Relaxed point defects in InLiSeS15Mg14 (Cm)

Each is one defect in a periodic cell, named by the atoms that it adds and removes. Nearby atoms may have rearranged, and its site needn't be the most stable one. Unless it was free, the lattice is the bulk crystal's, which may come from another functional.

Li in place of one Se atom (In4Li5Mg56S60Se3, charge +1), relaxed in r2SCAN:
128
Lattice="8.0376 -8.0418 0.0047 8.0376 8.0418 0.0047 0.0135 0 22.6665" pbc="T T T"
In 4.02 -4.016 0.013
In 4.021 4.016 0.013
In 8.142 -0.005 0.078
Li 3.535 -0.004 0.242
In 0.432 -0.01 0.419
S 5.915 0 1.348
S 10.013 -4.061 1.434
S 10.01 4.068 1.43
Se 6.121 -4.025 1.459
Se 10.213 0.002 1.503
S 14.143 -0.003 1.466
Se 6.122 4.023 1.459
Mg 9.946 -5.978 2.907
Mg 5.989 -1.945 2.895
Mg 14.019 -1.923 2.928
Mg 5.993 1.943 2.895
Mg 14.02 1.918 2.925
Mg 10.029 2.122 2.948
Mg 9.935 6.009 2.879
Mg 10.028 -2.114 2.953
S 3.931 -1.941 4.228
S 3.941 1.946 4.239
S 8.002 -6.049 4.322
S 7.99 -2.014 4.302
S 12.025 -2.017 4.343
S 7.994 2.016 4.3
S 12.026 2.019 4.34
S 8.003 6.049 4.32
Mg 12.02 -4.059 5.71
Mg 3.979 -3.977 5.696
Mg 7.989 -4.02 5.738
Mg 3.96 -0.002 5.748
Mg 8.015 0.001 5.73
Mg 7.993 4.022 5.735
Mg 12.007 0.002 5.759
Mg 16.049 -0.002 5.776
S 5.974 -4.005 7.117
S 10.012 -4.033 7.117
S 5.988 -0.001 7.113
S 10 0 7.148
S 14.028 0 7.144
S 5.98 4.008 7.119
S 10.015 4.033 7.116
S 1.975 -0.002 7.16
Mg 10.012 -6.024 8.572
Mg 5.993 -2.006 8.554
Mg 10.013 -2.023 8.553
Mg 14.025 -2.02 8.558
Mg 5.995 2.005 8.553
Mg 10.013 2.023 8.552
Mg 14.022 2.021 8.556
Mg 10.012 6.021 8.574
S 7.996 -6.025 9.962
S 3.989 -2.014 9.966
S 8.002 -2.015 9.958
S 12.018 -2.017 9.964
S 3.99 2.013 9.963
S 8.003 2.014 9.959
S 12.017 2.016 9.965
S 7.997 6.025 9.965
Mg 8.007 -4.02 11.387
Mg 12.027 -4.02 11.391
Mg 3.999 0 11.378
Mg 8.005 -0.001 11.373
Mg 12.019 -0.001 11.377
Mg 16.046 0 11.385
Mg 8.008 4.019 11.388
Mg 12.027 4.018 11.393
S 6 -4.019 12.802
S 10.017 -4.018 12.806
S 1.99 0 12.786
S 6.004 -0.001 12.802
S 10.008 -0.001 12.793
S 14.031 -0.001 12.789
S 5.999 4.017 12.801
S 10.017 4.015 12.808
Mg 10.04 -6.036 14.206
Mg 6.009 -2.013 14.213
Mg 10.008 -2.002 14.213
Mg 14.038 -2.007 14.204
Mg 6.01 2.011 14.212
Mg 10.009 1.999 14.214
Mg 14.039 2.004 14.204
Mg 10.04 6.035 14.206
S 8.022 -6.047 15.604
S 4.009 -2.026 15.645
S 12.024 -1.998 15.62
S 4.009 2.023 15.644
S 12.025 1.996 15.62
S 8.022 6.046 15.604
S 8.005 -2.007 15.659
S 8.005 2.004 15.659
Mg 8.043 -4.053 17.01
Mg 12.027 -3.989 17.034
Mg 3.998 -0.001 17.022
Mg 12.051 -0.001 17.043
Mg 16.053 -0.001 17.034
Mg 12.03 3.985 17.036
Mg 8.046 4.052 17.008
Mg 8.008 -0.002 17.072
S 6.033 -4.132 18.43
S 2.003 -0.002 18.424
S 6.033 4.133 18.424
S 10.024 -4.044 18.473
S 5.972 0 18.543
S 10.036 -0.003 18.457
S 14.053 0 18.469
S 10.025 4.038 18.474
Mg 6.013 -2.156 19.747
Mg 6.01 2.159 19.74
Mg 10.023 -2.015 19.843
Mg 10.022 2.009 19.844
Mg 9.998 -6.071 19.865
Mg 14.139 -1.948 19.941
Mg 14.139 1.945 19.946
Mg 10 6.067 19.864
S 7.973 -1.989 21.247
S 12.039 -2.022 21.247
S 7.967 1.979 21.244
S 12.038 2.024 21.247
S 4.029 -1.91 21.279
S 4.027 1.914 21.277
S 8.098 -6.116 21.362
S 8.095 6.104 21.355
Li 5.601 0.011 21.487
Li 8.127 -4.051 22.576
Li 12.272 0 22.615
Li 8.127 4.043 22.572

Li in place of one Se atom (In4Li5Mg56S60Se3, charge +3), loosely relaxed in r2SCAN:
128
Lattice="8.0376 -8.0418 0.0047 8.0376 8.0418 0.0047 0.0135 0 22.6665" pbc="T T T"
Se 6.13 -4.046 1.404
S 10.036 -4.004 1.432
Se 10.086 -0.001 1.396
S 14.066 -0.001 1.448
Se 6.131 4.045 1.404
S 10.035 4.005 1.433
S 5.984 -0.001 1.524
Mg 6.186 -2.051 2.92
Mg 10.076 -2.012 2.904
Mg 14.076 -1.979 2.921
Li 4.043 -0.001 2.901
Mg 6.186 2.05 2.919
Mg 10.075 2.011 2.903
Mg 14.075 1.977 2.92
Mg 10.03 -5.389 3.341
Mg 10.029 5.391 3.34
S 12.075 -2.022 4.311
S 4.071 -1.927 4.291
S 4.072 1.925 4.291
S 12.074 2.022 4.31
S 8.013 -6.037 4.371
S 8.109 -2.054 4.358
S 8.109 2.054 4.358
S 8.014 6.035 4.37
Mg 4.088 -4.072 5.814
Mg 0.01 -0.001 5.829
Mg 8.089 0 5.771
Mg 12.06 0 5.768
Mg 4.087 4.071 5.814
Mg 8.01 -4.018 5.852
Mg 4.033 -0.001 5.946
Mg 8.009 4.017 5.853
S 10.081 -4.055 7.11
S 10.073 -0.001 7.147
S 10.081 4.053 7.109
S 6.031 -4.006 7.201
S 2.003 -0.001 7.19
S 6.085 0 7.163
S 14.059 0 7.152
S 6.03 4.005 7.201
Mg 10.053 -6.022 8.624
Mg 6.044 -1.995 8.637
Mg 10.065 -2.019 8.572
Mg 14.061 -1.995 8.617
Mg 6.045 1.993 8.638
Mg 10.065 2.017 8.571
Mg 14.06 1.994 8.617
Mg 10.053 6.02 8.624
S 8.036 -6.027 9.966
S 4.023 -2.008 9.975
S 8.068 -2.017 9.96
S 12.051 -2.017 9.967
S 4.023 2.007 9.975
S 8.069 2.016 9.961
S 12.05 2.015 9.968
S 8.037 6.027 9.967
Mg 8.038 -4.019 11.392
Mg 12.054 -4.019 11.399
Mg 4.013 0 11.399
Mg 8.055 -0.001 11.379
Mg 12.048 -0.001 11.382
Mg 16.069 0 11.389
Mg 8.038 4.018 11.393
Mg 12.054 4.018 11.399
S 6.028 -4.021 12.774
S 10.043 -4.019 12.782
S 1.997 0 12.768
S 6.036 0 12.759
S 10.05 0 12.775
S 14.057 -0.001 12.771
S 6.028 4.02 12.774
S 10.043 4.019 12.782
Mg 10.028 -6.035 14.167
Mg 6.026 -2.007 14.163
Mg 10.041 -2.003 14.173
Mg 14.056 -2.009 14.172
Mg 6.026 2.006 14.163
Mg 10.041 2.003 14.172
Mg 14.056 2.008 14.171
Mg 10.028 6.035 14.167
S 8.023 -6.033 15.587
S 4.004 -2.007 15.561
S 8.031 -1.994 15.579
S 12.049 -2.007 15.587
S 4.004 2.006 15.561
S 8.031 1.993 15.579
S 12.048 2.007 15.587
S 8.023 6.034 15.587
Mg 8.032 -4.007 16.934
Mg 12.016 -4.029 16.936
Mg 4.014 0 16.929
Mg 8.032 4.007 16.934
Mg 12.015 4.029 16.936
Mg 8.017 0 16.981
Mg 12.038 0 16.962
Mg 16.055 0 16.964
S 6.004 -3.978 18.337
S 6.005 3.978 18.337
S 10.018 -4.013 18.402
S 2.008 0 18.37
S 5.985 0 18.409
S 10.039 0 18.404
S 14.045 0 18.424
S 10.017 4.013 18.402
Mg 10.045 -6.042 19.717
Mg 13.993 -2.082 19.676
Mg 5.985 -2.02 19.747
Mg 5.985 2.019 19.747
Mg 13.993 2.081 19.676
Mg 10.046 6.042 19.717
Mg 10.019 -2 19.768
Mg 10.019 2 19.768
S 7.995 -5.964 21.146
S 7.995 5.962 21.144
S 3.966 -2 21.221
S 7.987 -2.042 21.202
S 12.053 -1.979 21.199
S 3.965 2 21.221
S 7.986 2.041 21.201
S 12.053 1.978 21.199
In 15.512 -0.001 22.183
Li 4.503 0 22.303
In 8.033 0 22.549
Li 8.141 -4.006 22.59
In 12.069 -3.997 22.604
Li 12.093 0 22.584
Li 8.142 4.004 22.589
In 12.067 3.996 22.605

Li in place of one Se atom (In4Li5Mg56S60Se3, charge -1), relaxed in r2SCAN:
128
Lattice="8.0376 -8.0418 0.0047 8.0376 8.0418 0.0047 0.0135 0 22.6665" pbc="T T T"
In 0.508 0.002 0.013
Li 3.739 0.001 0.049
Se 6.11 -4.041 1.405
S 14.174 -0.001 1.407
Se 6.11 4.039 1.406
S 10.028 -4.219 1.511
S 5.964 -0.001 1.518
Se 10.119 0 1.467
S 10.027 4.218 1.511
Mg 1.96 -1.602 2.789
Mg 1.961 1.601 2.787
Mg 10.097 -2.171 2.879
Mg 6.154 -2.052 2.932
Mg 14.094 -1.893 2.857
Mg 14.094 1.891 2.858
Mg 6.153 2.049 2.933
Mg 10.097 2.171 2.879
Li 4.118 -0.004 3.022
S 8.048 -6.028 4.301
S 8.126 -2.034 4.346
S 12.091 -2.017 4.308
S 8.126 2.033 4.346
S 12.09 2.015 4.308
S 8.047 6.026 4.301
S 4.131 -1.958 4.351
S 4.13 1.955 4.352
Mg 8.079 -4.057 5.72
Mg 4.079 -4.014 5.695
Mg 0.039 -0.001 5.666
Mg 8.101 0 5.715
Mg 12.073 -0.001 5.7
Mg 4.079 4.011 5.695
Mg 8.078 4.056 5.72
Mg 4.062 -0.002 5.863
S 6.068 -4.025 7.145
S 10.1 -4.036 7.129
S 14.091 -0.001 7.119
S 6.067 4.024 7.145
S 10.1 4.034 7.129
S 2.008 -0.001 7.169
S 6.112 -0.001 7.182
S 10.087 -0.001 7.152
Mg 10.073 -2.023 8.534
Mg 14.08 -1.998 8.533
Mg 10.073 2.022 8.534
Mg 14.079 1.997 8.533
Mg 10.056 -6.025 8.557
Mg 6.059 -2.027 8.558
Mg 6.059 2.025 8.557
Mg 10.056 6.023 8.558
S 8.041 -6.031 9.959
S 4.034 -2.012 9.957
S 8.067 -2.021 9.961
S 12.073 -2.012 9.958
S 4.035 2.011 9.956
S 8.068 2.019 9.961
S 12.073 2.011 9.958
S 8.041 6.03 9.959
Mg 8.033 -4.026 11.371
Mg 12.053 -4.019 11.372
Mg 4.013 0 11.365
Mg 8.041 -0.001 11.356
Mg 12.051 -0.001 11.366
Mg 16.066 0 11.369
Mg 8.033 4.025 11.371
Mg 12.053 4.018 11.372
S 6.022 -4.023 12.774
S 10.038 -4.027 12.777
S 1.996 0 12.765
S 6.028 -0.001 12.759
S 10.04 0 12.771
S 14.058 0 12.776
S 6.022 4.022 12.774
S 10.038 4.026 12.776
Mg 10.013 -6.038 14.195
Mg 6.007 -2.007 14.182
Mg 10.017 -2.011 14.185
Mg 14.044 -2.008 14.196
Mg 6.007 2.006 14.182
Mg 10.017 2.01 14.185
Mg 14.043 2.007 14.196
Mg 10.013 6.037 14.195
S 8.005 -6.037 15.6
S 3.992 -2.005 15.568
S 8.009 -2.003 15.586
S 12.024 -2.011 15.576
S 3.993 2.005 15.568
S 8.009 2.002 15.586
S 12.024 2.011 15.577
S 8.005 6.037 15.599
Mg 7.988 -4.016 17.012
Mg 12.009 -4.026 16.992
Mg 3.989 0 16.997
Mg 7.997 0 17.021
Mg 12.005 0 16.997
Mg 7.988 4.016 17.012
Mg 12.008 4.026 16.992
Mg 16.021 0 17.053
S 5.965 -3.986 18.379
S 10.007 -4 18.381
S 1.992 0 18.38
S 5.984 0 18.416
S 10.009 0 18.413
S 13.979 0 18.406
S 5.966 3.987 18.38
S 10.006 4 18.382
Mg 9.958 -6.022 19.81
Mg 5.963 -2.011 19.843
Mg 9.994 -2.014 19.829
Mg 14.006 -2.036 19.821
Mg 5.963 2.011 19.842
Mg 9.993 2.014 19.83
Mg 14.005 2.037 19.82
Mg 9.958 6.023 19.811
S 7.958 -5.923 21.095
S 7.959 5.926 21.097
S 3.946 -1.951 21.231
S 7.983 -2.021 21.239
S 11.983 -2.029 21.237
S 3.946 1.951 21.23
S 7.982 2.021 21.24
S 11.983 2.029 21.237
Li 8.16 -4.086 22.572
Li 12.261 0 22.63
Li 8.159 4.087 22.572
In 12.002 -4.065 22.666
In 8.013 0 22.658
In 12.001 4.065 22.667

Li in place of one Se atom (In4Li5Mg56S60Se3, charge +2, atomic moments summing to 0.4 μB), loosely relaxed in r2SCAN:
128
Lattice="8.0376 -8.0418 0.0047 8.0376 8.0418 0.0047 0.0135 0 22.6665" pbc="T T T"
In 0.082 -0.004 0.049
In 8.136 -0.004 0.059
Li 3.586 0 0.164
S 5.916 -0.001 1.347
S 10.012 -4.039 1.438
S 10.011 4.04 1.437
Se 6.119 -4.023 1.453
Se 10.208 0 1.469
S 14.101 -0.001 1.475
Se 6.119 4.023 1.453
Mg 14.029 -1.952 2.945
Mg 6.019 -1.943 2.899
Mg 6.021 1.942 2.899
Mg 14.03 1.951 2.943
Mg 10.04 -2.067 2.956
Mg 10.04 2.068 2.955
Mg 10.01 -5.664 3.182
Mg 10.008 5.666 3.18
S 4.013 -1.967 4.316
S 8.01 -2.016 4.311
S 4.015 1.967 4.317
S 8.011 2.016 4.311
S 12.036 2.018 4.349
S 7.992 -6.037 4.364
S 12.036 -2.018 4.35
S 7.991 6.038 4.365
Mg 4.024 -4.019 5.779
Mg 7.98 -3.995 5.796
Mg 3.984 0 5.819
Mg 8.025 0 5.757
Mg 12.016 0.001 5.784
Mg 16.054 0.001 5.827
Mg 4.025 4.019 5.78
Mg 7.981 3.995 5.796
S 10.024 -4.03 7.128
S 10.024 4.03 7.128
S 5.996 -4.012 7.181
S 1.983 0 7.18
S 6.014 0 7.15
S 10.012 0 7.16
S 14.029 0 7.167
S 5.997 4.012 7.181
Mg 10.019 -6.018 8.598
Mg 6.003 -1.999 8.601
Mg 10.019 -2.017 8.577
Mg 14.032 -2.006 8.604
Mg 6.003 1.999 8.601
Mg 10.019 2.017 8.577
Mg 14.032 2.007 8.604
Mg 10.019 6.018 8.598
S 8.009 -6.027 9.98
S 3.99 -2.014 9.981
S 8.016 -2.015 9.977
S 12.019 -2.014 9.981
S 3.99 2.013 9.981
S 8.016 2.014 9.977
S 12.019 2.014 9.981
S 8.009 6.028 9.98
Mg 8.013 -4.021 11.399
Mg 12.029 -4.018 11.404
Mg 3.998 0 11.39
Mg 8.013 0 11.385
Mg 12.021 0 11.392
Mg 16.055 0 11.396
Mg 8.013 4.02 11.399
Mg 12.029 4.018 11.405
S 6.004 -4.018 12.801
S 10.019 -4.018 12.811
S 1.993 0 12.788
S 6.007 -0.001 12.798
S 10.011 0 12.795
S 14.038 0 12.787
S 6.004 4.017 12.801
S 10.019 4.018 12.811
Mg 10.039 -6.039 14.194
Mg 6.011 -2.01 14.2
Mg 10.007 -2 14.2
Mg 14.042 -2.005 14.191
Mg 6.012 2.009 14.199
Mg 10.007 1.999 14.2
Mg 14.041 2.005 14.191
Mg 10.039 6.038 14.194
S 8.022 -6.048 15.594
S 4.007 -2.016 15.626
S 8.005 -1.999 15.645
S 12.023 -1.998 15.599
S 4.007 2.014 15.625
S 8.006 1.997 15.644
S 12.024 1.997 15.6
S 8.023 6.046 15.594
Mg 8.045 -4.046 16.971
Mg 12.014 -3.995 16.983
Mg 4 -0.001 16.997
Mg 12.033 -0.001 17
Mg 16.051 -0.001 17.005
Mg 8.046 4.045 16.97
Mg 12.015 3.992 16.984
Mg 8.004 -0.001 17.053
S 6.019 -4.105 18.373
S 10.023 -4.027 18.443
S 2 -0.001 18.41
S 10.033 -0.001 18.442
S 14.037 0 18.433
S 10.022 4.024 18.443
S 6.018 4.104 18.371
S 5.964 -0.001 18.54
Mg 6.003 -2.158 19.716
Mg 6.002 2.158 19.714
Mg 10.02 -6.053 19.798
Mg 10.008 -2.009 19.816
Mg 14.062 -1.981 19.833
Mg 10.007 2.006 19.817
Mg 14.062 1.979 19.835
Mg 10.02 6.05 19.798
S 8.046 -6.026 21.247
S 7.958 -1.988 21.233
S 12.028 -2.025 21.23
S 7.955 1.98 21.232
S 12.027 2.024 21.231
S 8.046 6.02 21.246
S 4.011 -1.912 21.268
S 4.011 1.913 21.268
Li 5.636 0.005 21.438
Li 8.116 -4.017 22.582
Li 12.234 0 22.576
Li 8.115 4.011 22.581
In 4.036 -4.018 22.663
In 4.036 4.018 22.664

Li in place of one In atom (In3Li5Mg56S60Se4, charge -2), relaxed in r2SCAN:
128
Lattice="8.0376 -8.0418 0.0047 8.0376 8.0418 0.0047 0.0135 0 22.6665" pbc="T T T"
Se 2.11 0 1.426
Se 10.064 0.001 1.39
Se 6.117 -4.027 1.453
S 10.042 -4.024 1.468
S 6.016 0 1.469
S 14.053 0 1.459
Se 6.117 4.028 1.453
S 10.041 4.026 1.468
Mg 10.051 -1.976 2.844
Mg 10.051 1.978 2.844
Mg 10.075 -5.971 2.909
Mg 14.058 -1.954 2.914
Mg 6.045 -1.885 2.865
Mg 6.044 1.886 2.865
Mg 14.058 1.954 2.913
Mg 10.076 5.972 2.91
S 8.049 -6.029 4.336
S 8.052 -2.033 4.342
S 8.051 2.033 4.342
S 8.049 6.029 4.335
S 4.031 -2.01 4.354
S 12.06 -2.002 4.351
S 4.03 2.011 4.354
S 12.06 2.002 4.351
Mg 4.036 -4.027 5.714
Mg 8.038 -4.018 5.723
Mg 0.02 0 5.711
Mg 4.022 0 5.721
Mg 8.059 0 5.683
Mg 12.048 0 5.727
Mg 4.036 4.027 5.714
Mg 8.038 4.018 5.722
S 6.046 0 7.141
S 6.034 -4.025 7.164
S 10.056 -4.024 7.155
S 2.014 0 7.161
S 10.045 0 7.163
S 14.077 0 7.15
S 6.035 4.025 7.164
S 10.056 4.024 7.155
Mg 10.054 -6.028 8.548
Mg 2.016 -2.014 8.544
Mg 6.037 -2.005 8.537
Mg 10.05 -2.013 8.543
Mg 14.072 -2.005 8.55
Mg 6.037 2.005 8.537
Mg 10.05 2.013 8.543
Mg 14.072 2.005 8.549
S 8.043 -6.031 9.968
S 4.027 -2.01 9.962
S 8.042 -2.009 9.965
S 12.06 -2.009 9.967
S 4.027 2.01 9.962
S 8.042 2.01 9.965
S 12.06 2.01 9.967
S 8.043 6.031 9.968
Mg 8.041 -4.018 11.371
Mg 12.061 -4.021 11.374
Mg 4.025 0 11.369
Mg 8.041 0 11.371
Mg 12.058 0 11.374
Mg 16.08 0 11.375
Mg 8.041 4.019 11.371
Mg 12.061 4.021 11.374
S 6.033 -4.018 12.775
S 10.049 -4.017 12.776
S 2.013 0.001 12.769
S 6.032 0.001 12.774
S 10.049 0 12.775
S 14.07 0.001 12.777
S 6.033 4.019 12.775
S 10.049 4.019 12.776
Mg 10.049 -6.03 14.196
Mg 6.034 -2.007 14.202
Mg 10.047 -2.006 14.203
Mg 14.071 -2.01 14.199
Mg 6.034 2.008 14.202
Mg 10.047 2.007 14.203
Mg 14.071 2.012 14.199
Mg 10.049 6.032 14.196
S 8.041 -6.033 15.585
S 4.018 -2.011 15.578
S 8.041 -1.999 15.591
S 12.062 -2.009 15.581
S 4.018 2.014 15.577
S 8.041 2.001 15.591
S 12.062 2.012 15.581
S 8.041 6.036 15.585
Mg 8.047 -4.014 17.02
Mg 12.055 -4.018 17.027
Mg 4.026 0.002 17.013
Mg 12.062 0.002 17.02
Mg 16.076 0.002 17.032
Mg 8.046 4.016 17.019
Mg 12.055 4.02 17.026
Mg 8.038 0.001 17.065
S 6.034 -4.021 18.376
S 10.048 -4.014 18.395
S 2.016 0.001 18.395
S 6.004 0.002 18.4
S 10.076 0.001 18.393
S 14.066 0.001 18.413
S 6.034 4.024 18.375
S 10.048 4.017 18.394
Mg 6.032 -6.007 19.828
Mg 10.054 -6.019 19.828
Mg 6.031 6.009 19.828
Mg 10.054 6.022 19.828
Mg 6.104 -2.016 19.871
Mg 9.976 -1.99 19.886
Mg 6.104 2.019 19.872
Mg 9.977 1.993 19.885
S 8.042 -6.019 21.214
S 4.019 -2.005 21.196
S 8.035 -2.019 21.211
S 12.066 -2.003 21.202
S 4.018 2.008 21.196
S 8.036 2.02 21.211
S 12.066 2.006 21.202
S 8.043 6.021 21.215
Li 8.151 -3.936 22.559
Li 4.232 0.001 22.629
Li 7.961 0.001 22.617
Li 8.152 3.938 22.56
In 12.05 -4.018 22.657
Li 12.08 0.004 22.656
In 16.067 0.002 22.661
In 12.05 4.02 22.657

Li in place of one In atom (In3Li5Mg56S60Se4, charge -1, atomic moments summing to 0.6 μB), relaxed in r2SCAN:
128
Lattice="8.0376 -8.0418 0.0047 8.0376 8.0418 0.0047 0.0135 0 22.6665" pbc="T T T"
Se 6.118 -4.026 1.448
Se 2.134 0.001 1.42
S 14.005 0.001 1.442
Se 6.118 4.028 1.448
S 10.036 -4.03 1.462
S 6.243 0.001 1.523
Se 9.876 0.001 1.466
S 10.036 4.031 1.462
Mg 10.066 -5.978 2.916
Mg 10.018 -2.069 2.92
Mg 14.062 -1.953 2.916
Mg 6.062 -1.943 2.921
Mg 6.062 1.944 2.922
Mg 14.062 1.955 2.916
Mg 10.018 2.07 2.92
Mg 10.067 5.979 2.916
S 8.044 -6.032 4.33
S 4.031 -2.003 4.341
S 12.052 -1.993 4.332
S 4.031 2.004 4.341
S 12.052 1.994 4.332
S 8.044 6.032 4.329
S 8.045 -2.041 4.386
S 8.045 2.042 4.386
Mg 4.033 -4.026 5.72
Mg 0.017 0 5.724
Mg 4.018 0.001 5.741
Mg 8.056 0.001 5.735
Mg 12.048 0.001 5.746
Mg 4.033 4.027 5.72
Mg 8.035 -4.044 5.76
Mg 8.035 4.045 5.76
S 6.036 0.001 7.148
S 14.074 0.001 7.146
S 6.023 -4.031 7.161
S 10.062 -4.028 7.151
S 2.011 0.001 7.156
S 10.052 0 7.168
S 6.023 4.032 7.161
S 10.062 4.029 7.151
Mg 2.02 -2.011 8.557
Mg 6.033 -2.01 8.55
Mg 10.053 -2.017 8.557
Mg 14.067 -2.001 8.565
Mg 2.02 2.011 8.557
Mg 6.033 2.011 8.55
Mg 10.053 2.018 8.557
Mg 14.067 2.002 8.565
S 8.042 -6.032 9.964
S 4.027 -2.009 9.966
S 8.042 -2.013 9.961
S 12.059 -2.009 9.972
S 4.027 2.01 9.966
S 8.042 2.014 9.961
S 12.059 2.01 9.972
S 8.043 6.033 9.964
Mg 4.025 -4.02 11.378
Mg 8.042 -4.02 11.374
Mg 0.006 0.001 11.37
Mg 4.029 0.001 11.377
Mg 8.043 0.001 11.369
Mg 12.056 0.001 11.384
Mg 4.025 4.021 11.378
Mg 8.042 4.021 11.374
S 6.036 -4.017 12.779
S 10.049 -4.018 12.781
S 2.014 0.001 12.77
S 6.039 0.001 12.776
S 10.045 0.001 12.779
S 14.071 0.001 12.778
S 6.036 4.019 12.779
S 10.049 4.02 12.781
Mg 6.037 -6.03 14.19
Mg 10.051 -6.032 14.193
Mg 2.014 -2.008 14.188
Mg 6.039 -2.007 14.198
Mg 10.048 -2.006 14.2
Mg 6.039 2.008 14.198
Mg 10.048 2.008 14.2
Mg 6.037 6.032 14.191
S 8.044 -6.04 15.589
S 4.022 -2.009 15.579
S 8.043 -2.005 15.599
S 12.064 -2.009 15.583
S 4.022 2.011 15.579
S 8.043 2.007 15.599
S 12.064 2.011 15.582
S 8.044 6.042 15.589
Mg 8.05 -4.025 17.008
Mg 12.059 -4.02 17.006
Mg 4.031 0.001 17.003
Mg 8.04 0.001 17.046
Mg 12.066 0.001 17.005
Mg 16.08 0.001 17.031
Mg 8.05 4.026 17.008
Mg 12.059 4.022 17.006
S 6.034 -4.034 18.374
S 10.056 -4.034 18.393
S 2.025 0.001 18.401
S 6.01 0.001 18.405
S 10.078 0.001 18.392
S 14.064 0.001 18.42
S 6.034 4.036 18.374
S 10.056 4.036 18.393
Mg 6.029 -6.013 19.82
Mg 2.024 -2.009 19.822
Mg 6.101 -2.032 19.832
Mg 9.984 -2.009 19.837
Mg 2.024 2.011 19.822
Mg 6.101 2.034 19.832
Mg 9.984 2.011 19.837
Mg 6.028 6.015 19.82
S 8.041 -6.02 21.219
S 8.043 -2.054 21.179
S 4.038 -1.991 21.208
S 12.049 -2.006 21.209
S 4.038 1.992 21.208
S 12.049 2.008 21.209
S 8.043 2.056 21.178
S 8.041 6.022 21.219
Li 7.879 0.001 22.315
Li 8.15 -3.954 22.556
In 12.05 -4.028 22.647
Li 4.322 0.001 22.614
Li 12.029 0.001 22.575
Li 8.149 3.956 22.556
In 12.05 4.03 22.648
In 16.067 0.001 22.65

Mg in place of one S atom (In4Li4Mg57S59Se4, charge +2), relaxed in r2SCAN:
128
Lattice="8.0376 -8.0418 0.0047 8.0376 8.0418 0.0047 0.0135 0 22.6665" pbc="T T T"
In 12.016 -4.007 0.019
In 12.016 4.003 0.015
Mg 4.64 -0.005 0.097
In 15.952 -0.008 0.07
In 7.58 -0.011 0.167
Se 6.149 -3.996 1.406
Se 2.242 -0.003 1.366
Se 9.929 -0.005 1.402
Se 6.148 3.998 1.407
S 10.036 -4.036 1.469
S 13.996 0 1.487
S 10.036 4.029 1.467
Mg 10.084 -5.965 2.944
Mg 10.07 -2.035 2.912
Mg 10.071 2.027 2.909
Mg 10.086 5.958 2.944
Mg 14.082 -1.969 2.962
Mg 14.083 1.973 2.961
Mg 6.084 -2.231 3.169
Mg 6.08 2.262 3.197
S 8.075 -6.029 4.313
S 12.073 -2.009 4.325
S 12.073 2.007 4.324
S 8.076 6.029 4.312
S 4.037 -1.985 4.354
S 8.103 -2.017 4.385
S 4.029 1.987 4.363
S 8.109 2.02 4.391
Mg 8.083 -4.052 5.806
Mg 12.074 -3.991 5.797
Mg 0.041 0 5.758
Mg 4.046 -0.002 5.837
Mg 8.093 -0.001 5.824
Mg 12.081 0 5.772
Mg 12.08 3.995 5.79
Mg 8.09 4.055 5.812
S 6.057 -4.025 7.15
S 14.103 0.001 7.14
S 6.058 4.026 7.149
S 10.083 -4.023 7.179
S 2.027 0.002 7.173
S 6.069 0.001 7.173
S 10.097 0.001 7.186
S 10.091 4.028 7.179
Mg 6.065 -6.04 8.582
Mg 2.046 -2.008 8.605
Mg 6.068 -2.02 8.596
Mg 10.088 -2.01 8.609
Mg 2.044 2.013 8.604
Mg 6.068 2.021 8.595
Mg 10.091 2.013 8.608
Mg 6.065 6.042 8.581
S 8.069 -6.027 9.983
S 4.059 -2.013 9.983
S 8.073 -2.013 9.986
S 12.103 -2.011 9.986
S 4.058 2.017 9.982
S 8.074 2.016 9.983
S 12.104 2.014 9.988
S 8.069 6.029 9.981
Mg 4.063 -4.023 11.403
Mg 8.076 -4.02 11.402
Mg 0.046 0.001 11.383
Mg 4.053 0.002 11.387
Mg 8.07 0.002 11.394
Mg 12.107 0.001 11.397
Mg 4.063 4.026 11.401
Mg 8.076 4.023 11.401
S 6.071 -4.023 12.812
S 10.087 -4.023 12.806
S 2.049 0 12.799
S 6.054 0.002 12.791
S 10.088 0 12.783
S 14.121 0 12.796
S 6.07 4.023 12.811
S 10.086 4.024 12.806
Mg 6.091 -6.043 14.195
Mg 2.049 -2.009 14.197
Mg 6.051 -2.001 14.191
Mg 10.092 -2.001 14.187
Mg 2.049 2.01 14.196
Mg 6.053 2.003 14.192
Mg 10.091 2.001 14.187
Mg 6.093 6.043 14.194
S 8.092 -6.046 15.646
S 4.047 -2.019 15.634
S 8.068 -1.99 15.586
S 12.114 -1.99 15.592
S 4.047 2.016 15.633
S 8.069 1.989 15.59
S 12.112 1.989 15.593
S 8.093 6.043 15.646
Mg 4.077 -4.064 16.974
Mg 8.057 -3.99 16.956
Mg 0.034 -0.002 17.043
Mg 4.072 -0.001 16.997
Mg 8.085 -0.002 17.001
Mg 12.111 -0.001 17.004
Mg 8.059 3.989 16.96
Mg 4.08 4.061 16.971
S 6.077 -4.036 18.42
S 10.077 -3.889 18.369
S 6.058 -0.004 18.422
S 10.103 -0.001 18.413
S 10.077 3.89 18.376
S 6.076 4.026 18.421
S 2.085 0 18.533
S 14.101 -0.004 18.47
Mg 10.064 -5.853 19.653
Mg 10.059 5.857 19.661
Mg 6.088 -6.024 19.826
Mg 6.124 -2.024 19.777
Mg 6.127 2.014 19.778
Mg 6.083 6.016 19.824
Mg 10.039 -1.936 19.866
Mg 10.041 1.933 19.869
S 8.163 -6.071 21.233
S 8.038 -2.006 21.249
S 12.1 -2.027 21.236
S 4.023 -1.925 21.228
Li 2.305 0.016 21.225
S 4.025 1.922 21.23
S 12.102 2.021 21.236
S 8.152 6.056 21.234
S 8.038 1.99 21.253
Li 8.198 -3.997 22.559
Li 12.032 -0.003 22.619
Li 8.198 3.983 22.559
